Relaxed surfaces of AsHf (P63/mmc)

Miller indices refer to the conventional cell with roughly a = 3.8 Å, c = 12.7 Å. A slab's termination, or an adsorbate's site, needn't be the most stable one. Unless it was free, the lattice is the bulk crystal's, which may come from another functional.

A (10-10) slab (16 As and 16 Hf atoms), relaxed in r2SCAN:
32
Lattice="3.7932 0 0 0 12.684 0 0 0 29.235" pbc="T T F"
As 1.897 9.513 7.663
Hf 0 7.957 8.83
Hf 0 11.069 8.83
As 1.897 0.175 9.481
As 1.897 6.167 9.481
Hf 0 1.368 10.895
Hf 0 4.974 10.895
As 0 9.513 10.928
As 1.897 3.171 11.78
Hf 1.897 7.764 11.836
Hf 1.897 11.262 11.836
As 0 6.379 13.035
As 0 12.647 13.035
Hf 1.897 1.531 14.022
Hf 1.897 4.811 14.022
As 1.897 9.513 14.054
As 0 3.171 15.181
Hf 0 7.873 15.213
Hf 0 11.153 15.213
As 1.897 0.037 16.2
As 1.897 6.305 16.2
Hf 0 1.422 17.399
Hf 0 4.92 17.399
As 0 9.513 17.455
As 1.897 3.171 18.307
Hf 1.897 7.71 18.34
Hf 1.897 11.316 18.34
As 0 6.517 19.754
As 0 12.509 19.754
Hf 1.897 1.615 20.405
Hf 1.897 4.727 20.405
As 0 3.171 21.572

A (20-21) slab (28 As and 28 Hf atoms), relaxed in r2SCAN with the first 25 atoms held:
56
Lattice="3.7932 0 0 1.8966 25.5798 0 0 0 28.6293" pbc="T T F"
As 3.793 11.735 12.035
Hf 1.897 19.639 11.954
Hf 1.897 3.831 12.115
Hf 1.897 22.981 12.387
As 1.897 8.45 12.713
As 3.793 18.025 12.849
As 3.793 2.02 12.985
Hf 1.897 13.068 13.311
Hf 3.793 6.638 13.583
Hf 1.897 16.41 13.744
As 3.793 24.314 13.663
Hf 3.793 9.98 14.016
As 1.897 21.029 14.342
As 1.897 5.024 14.478
As 3.793 14.599 14.614
Hf 3.793 0.067 14.94
Hf 3.793 19.217 15.212
As 1.897 11.313 15.292
Hf 3.793 3.41 15.373
Hf 3.793 22.559 15.645
As 3.793 8.028 15.971
As 1.897 17.603 16.107
As 1.897 1.598 16.243
Hf 3.793 12.646 16.569
Hf 1.897 6.216 16.841
As 1.897 21.865 7.964
Hf 3.793 10.866 8.144
As 1.897 12.612 8.516
Hf 3.793 20.173 8.927
Hf 3.793 23.248 9.336
As 3.793 8.622 9.362
As 1.897 18.323 9.391
Hf 3.793 13.456 10.139
As 1.897 24.912 10.261
Hf 1.897 10.408 10.514
Hf 1.897 7.055 10.575
Hf 3.793 16.887 10.575
As 3.793 5.266 10.982
As 3.793 21.434 11.208
As 1.897 15.044 11.345
Hf 1.897 0.436 11.77
Hf 3.793 16.021 17.02
As 1.897 23.805 17.074
Hf 1.897 9.625 17.203
As 3.793 20.604 17.58
As 1.897 14.213 17.744
As 3.793 4.713 17.956
Hf 3.793 25.388 18.095
Hf 1.897 18.85 18.306
Hf 1.897 2.889 18.494
As 3.793 10.729 18.712
As 3.793 1.198 19.476
As 3.793 17.359 19.544
Hf 1.897 12.407 19.623
Hf 1.897 15.502 20.016
As 3.793 13.808 20.979

A (10-11) slab (16 As and 16 Hf atoms), relaxed in r2SCAN with the first 15 atoms held:
32
Lattice="3.7932 0 0 1.8966 13.1025 0 0 0 28.8879" pbc="T T F"
Hf 3.793 12.619 11.848
As 3.793 4.492 12.005
Hf 1.897 9.468 12.163
Hf 1.897 2.779 12.693
As 3.793 0.873 13.33
As 3.793 10.632 13.595
As 1.897 7.287 13.86
Hf 3.793 5.382 14.498
Hf 1.897 11.796 15.028
As 1.897 3.669 15.185
Hf 3.793 8.644 15.343
Hf 3.793 1.956 15.873
As 1.897 0.05 16.51
As 1.897 9.808 16.775
As 3.793 6.464 17.04
As 1.897 8.848 7.62
Hf 3.793 7.049 8.378
As 1.897 5.159 8.627
Hf 3.793 10.066 9.147
Hf 3.793 3.531 9.668
As 1.897 1.704 10.174
As 1.897 11.568 10.28
As 3.793 8.052 10.797
Hf 1.897 6.174 11.297
Hf 1.897 4.554 17.569
Hf 1.897 7.877 18.443
Hf 3.793 10.961 18.436
As 3.793 3.031 18.587
Hf 1.897 1.203 18.79
As 1.897 12.598 19.803
As 3.793 8.537 20.155
Hf 1.897 10.224 20.741

A (10-12) slab (16 As and 16 Hf atoms), relaxed in r2SCAN:
32
Lattice="3.7932 0 0 0 14.2846 0 0 0 27.0623" pbc="T T F"
Hf 0 8.598 8.037
As 0 6.117 8.522
As 0 2.432 8.885
As 1.897 10.081 8.972
Hf 1.897 4.252 9.199
As 0 13.091 9.608
Hf 1.897 0.715 9.653
Hf 1.897 7.45 10.212
Hf 0 10.569 10.743
Hf 0 2.99 11.699
As 1.897 4.978 11.68
As 0 8.156 12.006
As 1.897 1.151 12.188
Hf 0 13.538 12.227
As 1.897 11.572 12.533
Hf 0 5.869 13.467
Hf 1.897 9.102 13.595
As 0 3.399 14.529
Hf 1.897 1.433 14.835
As 0 13.82 14.874
As 1.897 6.815 15.056
As 0 9.993 15.382
Hf 1.897 11.981 15.363
Hf 1.897 4.402 16.32
Hf 0 7.521 16.85
Hf 0 14.256 17.41
As 1.897 1.88 17.454
Hf 0 10.719 17.864
As 0 4.89 18.091
As 1.897 12.539 18.177
As 1.897 8.854 18.54
Hf 1.897 6.373 19.025
